Relaxed structures from a DFT study of a regular O atom near the interface of amorphous SiO2 on amorphous InGaZnO4

They can include metastable forms and reference structures, such as a clean host or a free molecule. Learned potentials proposed many of the starting structures, and made any amorphous part.

A reaction's end (Ga20HIn20O150Si35Zn20, charge +1), relaxed in r2SCAN:
246
Lattice="11 0 0 0 11 0 0 0 26.3236" pbc="T T T"
O 4.743 10.282 0.056
O 7.625 9.994 0.196
Si 9.306 10.16 0.207
O 6.634 1.893 0.394
O 4.604 3.795 0.549
Zn 0.436 5.807 0.544
O 1.552 7.475 0.507
Zn 8.658 2.214 0.587
Ga 6.252 0.148 0.748
O 2.204 2.482 0.7
O 9.648 0.612 0.788
O 2.104 10.413 0.787
In 5.396 5.81 0.937
O 9.525 6.017 0.977
O 6.597 7.51 1.175
O 10.003 9.037 1.179
In 8.604 7.572 1.86
Ga 0.949 8.697 1.903
Zn 2.956 3.89 1.956
H 10.456 1.323 2.148
O 0.995 4.707 2.147
In 1.996 0.979 2.175
O 8.873 3.311 2.177
O 6.087 10.736 2.512
Ga 10.553 3.684 2.749
O 4.28 5.379 2.68
Zn 4.668 9.322 2.712
O 0.052 1.8 2.8
O 2.768 8.454 2.819
O 0.022 7.447 3.079
O 0.778 10.244 3.124
O 5.897 2.775 3.17
O 3.558 10.934 3.339
O 2.783 2.564 3.444
Zn 7.794 2.482 3.522
O 8.182 8.498 3.662
Ga 5.528 4.472 3.784
Zn 3.677 6.973 3.769
O 7 5.568 3.913
Zn 0.82 5.849 3.911
Zn 7.471 10.244 3.866
In 5.122 1.092 4.088
Ga 2.283 9.823 4.138
O 8.576 0.813 4.212
O 5.155 8.184 4.294
O 10.385 4.424 4.469
In 10.64 0.546 4.673
In 9.977 8.108 4.772
O 2.434 6.1 4.933
Zn 6.85 7.355 4.884
Ga 2.585 2.199 5.237
O 6.249 10.804 5.324
O 1.706 0.574 5.351
O 4.752 4.513 5.449
In 8.403 4.884 5.38
O 7.296 3.087 5.539
O 2.643 9 5.699
O 8.601 6.9 5.819
O 10.569 9.777 5.752
O 4.274 1.826 5.893
Zn 5.067 9.253 6.023
O 0.207 6.932 6.082
O 10.134 1.828 6.284
O 1.882 3.551 6.323
Ga 3.175 4.974 6.311
In 7.95 1.196 6.382
Zn 10.892 3.622 6.382
Ga 1.893 7.508 6.517
Ga 5.649 3.489 6.756
O 6.251 7.903 6.974
In 2.01 10.461 7.246
O 9.467 4.731 7.266
O 3.052 6.399 7.44
Ga 10.029 6.571 7.505
O 8.216 10.473 7.504
O 6.143 1.804 7.602
O 6.634 4.887 7.621
Zn 10.078 9.754 7.648
O 4.247 10.113 7.58
Ga 4.521 0.929 7.709
O 4.026 3.884 7.906
Ga 7.541 8.808 7.923
O 2.745 1.26 8.139
O 1.549 8.588 8.15
O 9.234 8.063 8.267
Zn 10.366 1.616 8.364
O 8.504 2.2 8.433
Zn 5.688 6.59 8.398
O 0.335 10.965 8.447
Ga 2.397 3.021 8.452
Ga 7.974 4.008 8.606
O 0.551 3.214 8.751
O 0.396 6.096 8.755
Ga 6.833 1.455 9.412
In 2.288 6.954 9.403
O 4.35 7.622 9.502
O 6.861 9.076 9.628
O 5.035 0.701 9.679
Ga 10.784 4.644 9.678
In 4.776 9.593 9.795
O 6.634 3.287 9.911
Zn 4.842 4.087 9.864
O 8.949 4.919 9.902
Zn 0.927 9.657 10.002
O 3.124 3.019 10.239
O 6.271 6.083 10.41
O 3.481 5.541 10.575
O 2.841 10.124 10.742
O 10.312 10.362 10.841
O 7.669 0.694 10.856
In 8.369 9.637 10.945
In 3.136 1.125 11.01
O 1.379 8.005 11.073
Ga 7.925 5.847 11.207
O 0.534 4.974 11.331
Ga 4.771 6.723 11.323
O 9.758 2.539 11.406
Zn 2.361 4.259 11.535
O 8.951 7.308 11.657
Ga 10.569 0.921 11.832
In 7.726 2.646 11.831
O 1.266 1.626 11.969
O 4.765 8.511 12.03
O 5.686 2.513 12.333
In 0.136 6.918 12.349
Zn 10.547 3.855 12.619
O 7.604 4.645 12.57
In 2.694 8.939 12.741
O 7.583 9.486 12.864
O 3.591 1.117 13.077
O 4.57 5.732 13.07
O 9.913 0.072 13.402
O 2.187 6.877 13.377
Si 5.102 1.547 13.537
O 2.457 4.18 13.462
Ga 5.752 9.205 13.533
O 5.924 0.144 13.647
O 10.223 5.521 13.643
Zn 8.505 7.887 13.562
O 10.401 8.408 13.681
O 1.36 10.181 13.743
Zn 7.902 0.208 13.788
In 5.961 4.235 13.901
Si 3.116 5.637 13.894
In 1.888 2.054 14.002
O 8.204 2.116 14.014
O 10.842 2.702 14.139
Si 10.825 9.905 14.136
O 6.613 7.742 14.384
O 4.069 9.226 14.507
O 5.109 2.547 14.779
Si 9.454 2.571 14.979
Si 9.748 5.479 15.19
O 8.639 6.673 15.399
O 9.079 4.051 15.533
O 6.356 5.301 15.548
O 3.422 5.671 15.481
Si 6.983 6.742 15.622
O 10.358 10.048 15.699
O 2.1 2.056 15.977
O 0.025 5.723 16.132
Si 4.042 9.712 16.077
O 9.715 1.571 16.216
O 5.375 10.607 16.265
O 7.889 10.789 16.448
O 2.734 10.551 16.49
Si 9.497 0.028 16.651
Si 3.584 5.14 17.011
O 6.635 7.434 17.035
Si 2.462 1.032 17.139
O 4.381 3.759 17.054
O 4.2 8.483 17.101
Si 6.503 0.204 17.234
O 6.306 1.803 17.384
O 2.083 4.983 17.623
Si 0.57 5.548 17.632
Si 4.958 2.55 17.927
Si 5.247 7.524 17.873
O 3.784 1.438 18.008
O 4.449 6.13 17.968
O 1.255 0.961 18.213
O 9.912 10.788 18.183
O 0.555 7.034 18.285
O 10.584 4.579 18.486
O 6.461 10.552 18.718
Si 10.908 0.742 19.047
O 10.06 2.102 19.29
O 5.727 8.097 19.323
O 5.362 3.128 19.398
O 2.596 8.119 19.619
Si 1.137 7.416 19.728
Si 10.342 3.611 19.758
Si 5.862 9.625 19.892
O 4.338 9.987 20.331
O 3.133 4.091 20.389
O 0.273 0.072 20.463
O 0.154 8.439 20.505
Si 4.709 3.898 20.639
O 1.301 6.062 20.586
O 0.666 3.535 20.673
O 9.126 4.17 20.707
O 5.301 5.396 20.872
Si 3.331 8.849 20.872
Si 1.778 4.609 21.07
O 6.724 9.786 21.247
Si 0.608 9.765 21.334
O 2.179 9.607 21.717
O 4.066 7.689 21.761
O 4.935 3.045 21.999
Si 5.039 6.438 22.079
Si 8.821 4.012 22.284
O 6.506 6.999 22.449
O 7.514 3.107 22.536
O 1.945 4.72 22.669
O 10.836 9.872 22.731
O 6.065 0.869 22.834
Si 6.749 10.401 22.763
Si 6.085 2.466 22.964
O 10.142 3.425 23.01
O 8.924 8.109 23.01
O 8.568 5.456 23.07
O 8.325 10.67 23.084
O 4.394 5.586 23.338
Si 7.865 6.932 23.277
Si 9.453 9.591 23.465
O 6.098 9.416 23.849
Si 2.943 5.048 23.874
O 5.742 2.904 24.496
Si 10.561 3.413 24.576
O 2.974 3.669 24.749
O 2.358 6.309 24.734
O 0.729 2.327 24.831
O 7.545 6.932 24.883
O 9.767 9.729 25.044
O 2.989 0.895 25.093
O 2.834 9.061 25.05
O 10.881 4.905 25.175
O 9.123 3.13 25.323
Si 2.257 2.349 25.401
In 8.686 5.245 25.605
In 6.152 8.47 25.632
Si 2.752 7.554 25.691
Si 3.149 10.452 25.865
Si 5.891 3.23 26.065
O 4.303 7.274 26.179
O 6.864 4.535 26.316

A reaction's end (Ga20HIn20O150Si35Zn20, charge +1), relaxed in r2SCAN:
246
Lattice="11 0 0 0 11 0 0 0 26.3236" pbc="T T T"
O 6.898 4.514 0.054
Si 9.269 10.048 0.145
O 4.69 10.278 0.084
Zn 8.631 2.016 0.231
O 7.577 9.967 0.159
O 6.636 1.867 0.334
O 4.61 3.787 0.535
O 1.537 7.459 0.528
O 9.662 0.525 0.59
Zn 0.438 5.783 0.602
Ga 6.215 0.128 0.728
O 2.163 2.498 0.728
O 2.039 10.407 0.806
In 5.411 5.809 0.944
O 9.518 5.873 1.095
O 6.681 7.45 1.14
O 9.962 8.981 1.172
Ga 0.93 8.713 1.913
Zn 3.021 3.873 1.973
In 8.656 7.495 1.964
In 1.92 0.988 2.202
H 9.599 1.915 2.229
O 9.191 2.808 2.162
O 1.095 4.75 2.207
O 6.064 10.788 2.499
O 4.316 5.399 2.683
Zn 4.632 9.361 2.717
O 2.712 8.446 2.836
Ga 10.788 3.641 2.909
O 6.002 2.849 3.132
O 10.936 7.469 3.091
O 0.736 10.233 3.153
O 0.422 1.977 3.291
O 3.519 10.916 3.311
O 3.133 2.526 3.443
Zn 7.8 2.449 3.611
O 8.168 8.536 3.697
Ga 5.565 4.516 3.792
Zn 3.673 6.987 3.754
O 7.048 5.611 3.918
Zn 7.413 10.276 3.878
In 5.036 1.196 4.006
Zn 0.783 5.943 3.978
O 8.599 0.794 4.242
Ga 2.257 9.832 4.161
O 5.154 8.204 4.257
O 10.313 4.518 4.477
In 10.682 0.589 4.712
In 9.964 8.191 4.819
O 2.439 6.127 4.936
Zn 6.844 7.401 4.897
Ga 2.594 2.217 5.199
O 6.165 10.88 5.275
O 1.79 0.561 5.391
O 7.316 3.103 5.544
O 4.786 4.577 5.454
In 8.36 4.943 5.468
O 2.692 9 5.706
O 10.664 9.812 5.805
O 4.302 1.905 5.918
O 8.606 6.964 5.876
Zn 5.039 9.298 5.986
O 0.219 6.966 6.081
O 10.133 1.853 6.327
O 1.874 3.576 6.251
Ga 3.176 4.985 6.297
In 7.955 1.214 6.403
Zn 10.889 3.646 6.373
Ga 1.914 7.528 6.524
Ga 5.621 3.474 6.745
O 6.228 7.919 6.949
O 9.486 4.759 7.292
In 2.019 10.475 7.261
O 3.054 6.399 7.446
O 8.222 10.441 7.421
Ga 10.044 6.608 7.517
O 6.159 1.809 7.622
O 6.648 4.879 7.599
O 4.26 10.132 7.586
Ga 4.528 0.947 7.692
Zn 10.086 9.785 7.683
O 4.019 3.906 7.906
Ga 7.543 8.797 7.898
O 2.76 1.275 8.163
O 1.565 8.602 8.158
O 9.242 8.089 8.302
Zn 10.383 1.643 8.38
Zn 5.666 6.592 8.367
O 8.509 2.201 8.459
Ga 2.416 3.033 8.478
O 0.35 10.989 8.478
Ga 7.969 4.005 8.623
O 0.574 3.245 8.742
O 0.399 6.127 8.767
Ga 6.821 1.461 9.439
In 2.297 6.965 9.407
O 4.36 7.627 9.496
O 6.865 9.098 9.6
O 5.034 0.71 9.693
Ga 10.789 4.665 9.671
In 4.781 9.602 9.777
O 6.633 3.297 9.922
Zn 4.85 4.108 9.879
O 8.953 4.915 9.914
Zn 0.939 9.664 10.014
O 3.144 3.031 10.258
O 6.272 6.081 10.401
O 3.483 5.554 10.582
O 2.852 10.122 10.745
O 10.312 10.35 10.847
O 7.675 0.692 10.868
In 8.373 9.62 10.932
In 3.151 1.126 11.006
O 1.388 8.009 11.081
Ga 7.924 5.848 11.209
O 0.541 4.977 11.328
Ga 4.78 6.731 11.32
O 9.768 2.535 11.405
Zn 2.368 4.269 11.544
O 8.95 7.311 11.653
Ga 10.575 0.913 11.828
In 7.74 2.651 11.841
O 1.275 1.617 11.964
O 4.775 8.509 12.031
O 5.699 2.509 12.339
In 0.143 6.917 12.348
Zn 10.564 3.849 12.615
O 7.602 4.649 12.575
In 2.703 8.938 12.741
O 7.585 9.479 12.852
O 3.601 1.113 13.077
O 4.576 5.731 13.071
O 9.921 0.071 13.401
O 2.192 6.876 13.38
Si 5.111 1.543 13.541
O 2.462 4.18 13.47
Ga 5.761 9.202 13.534
O 10.222 5.515 13.633
Zn 8.511 7.887 13.561
O 5.933 0.14 13.654
O 10.405 8.405 13.676
O 1.365 10.178 13.744
Zn 7.911 0.207 13.76
In 5.961 4.234 13.905
Si 3.123 5.638 13.897
In 1.895 2.044 13.999
O 8.213 2.114 14.013
O 10.852 2.697 14.137
Si 10.831 9.9 14.133
O 6.628 7.746 14.395
O 4.079 9.218 14.507
O 5.112 2.544 14.782
Si 9.464 2.563 14.979
Si 9.758 5.472 15.184
O 8.651 6.666 15.403
O 9.092 4.045 15.535
O 3.433 5.677 15.483
O 6.364 5.301 15.551
Si 6.996 6.74 15.629
O 10.357 10.035 15.693
O 2.094 2.039 15.976
O 0.045 5.719 16.113
Si 4.051 9.701 16.077
O 9.72 1.557 16.212
O 5.38 10.6 16.269
O 2.739 10.535 16.488
O 7.891 10.776 16.462
Si 9.499 0.015 16.648
O 4.383 3.754 17.045
Si 3.596 5.141 17.01
O 6.651 7.428 17.046
Si 2.467 1.016 17.135
O 4.212 8.471 17.1
Si 6.505 0.198 17.239
O 6.313 1.799 17.379
O 2.095 4.988 17.624
Si 0.578 5.539 17.616
Si 4.961 2.544 17.916
Si 5.259 7.519 17.879
O 3.791 1.429 17.997
O 4.464 6.123 17.972
O 1.271 0.935 18.22
O 9.924 10.764 18.176
O 0.54 7.018 18.284
O 10.592 4.556 18.452
O 6.452 10.556 18.729
Si 10.916 0.721 19.039
O 10.069 2.083 19.265
O 5.728 8.098 19.33
O 5.356 3.123 19.387
O 2.575 8.123 19.604
Si 10.347 3.593 19.724
Si 1.125 7.404 19.724
Si 5.849 9.627 19.9
O 4.321 9.98 20.329
O 3.129 4.068 20.417
O 0.26 0.059 20.465
O 0.139 8.423 20.505
Si 4.71 3.885 20.635
O 1.31 6.056 20.588
O 0.664 3.529 20.651
O 9.12 4.144 20.659
O 5.291 5.388 20.859
Si 3.31 8.843 20.863
Si 1.769 4.597 21.077
Si 0.591 9.75 21.332
O 6.699 9.801 21.263
O 4.03 7.672 21.746
O 2.161 9.597 21.717
O 4.966 3.031 21.987
Si 5.007 6.425 22.064
Si 8.827 3.992 22.238
O 6.46 7 22.444
O 7.558 3.037 22.502
O 1.915 4.707 22.683
O 10.809 9.855 22.726
Si 6.723 10.387 22.789
O 6.056 0.861 22.898
O 8.892 8.068 22.879
Si 6.111 2.462 22.96
O 10.179 3.471 22.965
O 8.528 5.429 22.992
O 8.303 10.631 23.122
Si 7.848 6.897 23.213
O 4.37 5.566 23.319
Si 9.421 9.514 23.424
Si 2.928 5.037 23.881
O 6.054 9.394 23.858
O 5.788 2.974 24.475
Si 10.575 3.488 24.533
O 0.705 2.378 24.841
O 2.968 3.659 24.76
O 2.368 6.298 24.752
O 7.573 6.917 24.832
O 9.698 9.494 25.013
O 2.939 0.894 25.127
O 2.8 9.052 25.078
O 9.111 3.216 25.241
O 10.872 4.969 25.171
Si 2.228 2.358 25.427
In 8.688 5.296 25.636
In 6.17 8.436 25.63
Si 2.742 7.544 25.717
Si 3.099 10.445 25.895
Si 5.904 3.24 26.057
O 4.303 7.279 26.204

A reaction's end (Ga20HIn20O150Si35Zn20, charge +1), relaxed in r2SCAN:
246
Lattice="11 0 0 0 11 0 0 0 26.3236" pbc="T T T"
O 6.891 4.547 0.016
O 4.739 10.314 0.034
O 7.601 9.982 0.165
Si 9.282 10.134 0.154
O 6.686 1.907 0.396
O 4.624 3.804 0.547
Zn 0.467 5.801 0.529
O 1.553 7.506 0.526
Zn 8.774 2.256 0.555
Ga 6.254 0.169 0.728
O 9.624 0.588 0.711
O 2.17 2.524 0.716
O 2.112 10.447 0.841
In 5.403 5.822 0.924
O 9.566 6.071 0.929
O 6.611 7.506 1.147
O 9.99 9.061 1.171
In 8.61 7.567 1.854
Ga 0.935 8.752 1.898
Zn 3.028 3.9 1.964
O 9.099 3.345 2.112
O 1.115 4.782 2.145
In 1.999 1.043 2.212
H 9.238 0.68 2.414
O 6.045 10.758 2.488
O 4.319 5.429 2.692
Zn 4.652 9.38 2.749
Ga 10.745 3.656 2.81
O 2.763 8.486 2.844
O 6.013 2.885 3.095
O 10.975 7.546 3.097
O 0.766 10.246 3.189
O 8.86 0.767 3.33
O 0.523 2.066 3.305
O 3.199 2.533 3.428
Zn 7.902 2.623 3.424
O 3.575 10.953 3.417
O 8.116 8.513 3.619
Zn 3.664 6.984 3.736
Zn 7.544 10.32 3.737
Ga 5.579 4.522 3.794
Zn 0.829 5.964 3.827
O 7.009 5.675 3.913
In 5.139 1.252 4.047
Ga 2.302 9.854 4.171
O 10.395 4.625 4.417
O 5.12 8.235 4.367
In 10.684 0.632 4.592
In 9.908 8.262 4.758
O 2.387 6.188 4.945
Zn 6.849 7.434 4.883
Ga 2.568 2.173 5.147
O 6.66 0.245 5.159
In 8.435 4.979 5.349
O 1.707 0.525 5.439
O 7.51 3.129 5.353
O 4.764 4.54 5.45
O 2.638 9.02 5.749
O 9.809 10.084 5.688
O 4.217 1.756 5.942
O 8.593 6.983 5.856
O 1.826 3.569 6.107
O 0.143 7.242 6.128
O 10.084 1.916 6.15
Zn 10.885 3.723 6.18
Zn 4.773 8.95 6.153
Ga 3.102 4.971 6.261
In 7.974 1.321 6.415
Ga 1.868 7.542 6.545
Ga 5.527 3.568 6.859
O 6.219 7.908 7.047
O 9.528 4.803 7.253
In 2.101 10.551 7.333
O 2.995 6.413 7.431
Ga 9.946 6.705 7.477
O 6.174 1.96 7.565
O 4.279 10.132 7.569
Ga 4.634 0.939 7.739
O 6.647 4.873 7.663
Zn 9.896 9.99 7.653
O 3.915 3.986 7.815
O 7.87 10.721 7.943
Ga 7.431 8.875 8.042
Zn 10.544 1.801 8.222
O 9.184 8.253 8.232
O 1.634 8.681 8.236
O 0.313 0.06 8.323
O 2.869 1.284 8.409
O 8.654 2.218 8.371
Zn 5.644 6.46 8.414
Ga 2.546 3.091 8.628
Ga 7.99 3.959 8.62
O 0.706 3.322 8.804
O 0.316 6.265 8.758
Ga 7.131 1.156 9.307
In 2.282 6.981 9.414
O 4.416 7.541 9.501
O 5.265 0.582 9.609
Ga 10.776 4.751 9.609
O 6.869 8.845 9.802
O 6.859 3.048 9.919
O 8.928 4.96 9.875
In 4.837 9.523 9.873
Zn 0.936 9.585 9.954
O 3.349 3.074 10.384
Zn 5.195 3.771 10.553
O 6.124 5.719 10.569
O 3.226 5.686 10.738
O 2.906 10.078 10.727
O 10.347 10.283 10.758
O 7.814 0.543 10.927
In 3.101 1.086 10.919
In 8.442 9.463 11.03
O 1.379 8.025 11.136
Ga 7.888 5.752 11.249
O 0.467 4.967 11.312
O 9.78 2.504 11.351
Ga 4.688 6.645 11.354
Zn 2.289 4.247 11.569
Ga 10.555 0.864 11.722
O 8.872 7.247 11.691
In 7.773 2.502 11.831
O 1.258 1.584 11.873
O 4.766 8.433 12.049
O 5.658 2.541 12.238
In 0.195 6.868 12.387
Zn 10.483 3.835 12.582
O 7.67 4.522 12.61
In 2.692 8.907 12.751
O 3.57 1.131 13.003
O 7.602 9.406 12.961
O 4.566 5.614 13.103
O 9.918 0.036 13.316
Si 5.082 1.533 13.447
O 2.201 6.84 13.432
O 5.906 0.13 13.5
O 2.397 4.137 13.496
Ga 5.759 9.148 13.539
O 10.217 5.497 13.647
Zn 8.52 7.801 13.627
O 10.414 8.388 13.644
O 1.366 10.188 13.737
Zn 7.893 0.154 13.775
In 1.847 1.983 13.946
Si 3.107 5.569 13.923
O 8.19 2.052 14.021
In 6.033 4.21 13.962
O 10.821 2.666 14.093
Si 10.823 9.893 14.089
O 6.569 7.658 14.422
O 4.076 9.213 14.495
O 5.162 2.498 14.712
Si 9.452 2.529 14.96
Si 9.756 5.435 15.196
O 8.646 6.637 15.413
O 9.072 4.01 15.514
O 3.428 5.631 15.504
O 6.389 5.243 15.631
O 10.33 10.03 15.644
Si 6.986 6.699 15.669
O 2.128 1.996 15.917
O 0.037 5.669 16.127
Si 4.056 9.689 16.068
O 9.732 1.544 16.201
O 5.382 10.607 16.215
O 7.885 10.776 16.432
O 2.738 10.501 16.497
Si 9.495 0.002 16.627
Si 3.588 5.106 17.031
Si 2.464 0.998 17.108
O 4.388 3.725 17.053
O 6.665 7.394 17.085
O 4.246 8.463 17.088
Si 6.497 0.187 17.215
O 6.303 1.783 17.387
O 2.087 4.943 17.642
Si 0.574 5.511 17.634
Si 4.952 2.518 17.939
Si 5.259 7.496 17.895
O 3.778 1.405 17.99
O 4.449 6.107 17.979
O 1.244 0.955 18.168
O 9.92 10.754 18.154
O 0.553 7.005 18.267
O 10.576 4.549 18.476
O 6.438 10.514 18.686
Si 10.909 0.72 19.016
O 10.056 2.074 19.27
O 5.717 8.076 19.345
O 5.338 3.09 19.413
O 2.584 8.108 19.596
Si 10.329 3.582 19.749
Si 1.131 7.395 19.711
Si 5.846 9.615 19.888
O 4.319 9.977 20.313
O 0.284 0.048 20.426
O 3.114 4.049 20.409
O 0.142 8.416 20.484
O 1.302 6.042 20.567
O 0.649 3.519 20.67
Si 4.691 3.87 20.655
O 9.103 4.138 20.679
O 5.271 5.375 20.863
Si 3.315 8.835 20.855
Si 1.761 4.59 21.077
O 6.708 9.809 21.234
Si 0.596 9.745 21.31
O 4.044 7.676 21.742
O 2.163 9.586 21.703
O 4.932 3.036 22.02
Si 5.017 6.426 22.066
Si 8.811 4 22.263
O 6.485 6.988 22.417
O 7.516 3.083 22.526
O 1.921 4.729 22.675
O 10.811 9.865 22.697
Si 6.731 10.398 22.761
O 6.051 0.864 22.862
O 8.9 8.093 22.945
Si 6.087 2.463 22.983
O 10.153 3.439 22.973
O 8.551 5.448 23.027
O 8.309 10.658 23.079
Si 7.846 6.918 23.241
O 4.371 5.59 23.333
Si 9.431 9.563 23.428
O 6.078 9.392 23.823
Si 2.919 5.07 23.882
O 5.76 2.921 24.51
Si 10.562 3.437 24.541
O 2.344 6.343 24.733
O 0.717 2.344 24.822
O 2.955 3.699 24.768
O 7.537 6.927 24.847
O 9.744 9.651 25.01
O 2.964 0.923 25.122
O 2.805 9.097 25.078
O 10.893 4.92 25.152
O 9.109 3.162 25.26
Si 2.235 2.378 25.419
In 8.697 5.27 25.596
In 6.145 8.475 25.62
Si 2.742 7.583 25.702
Si 3.138 10.483 25.893
Si 5.927 3.237 26.083
O 4.296 7.293 26.175
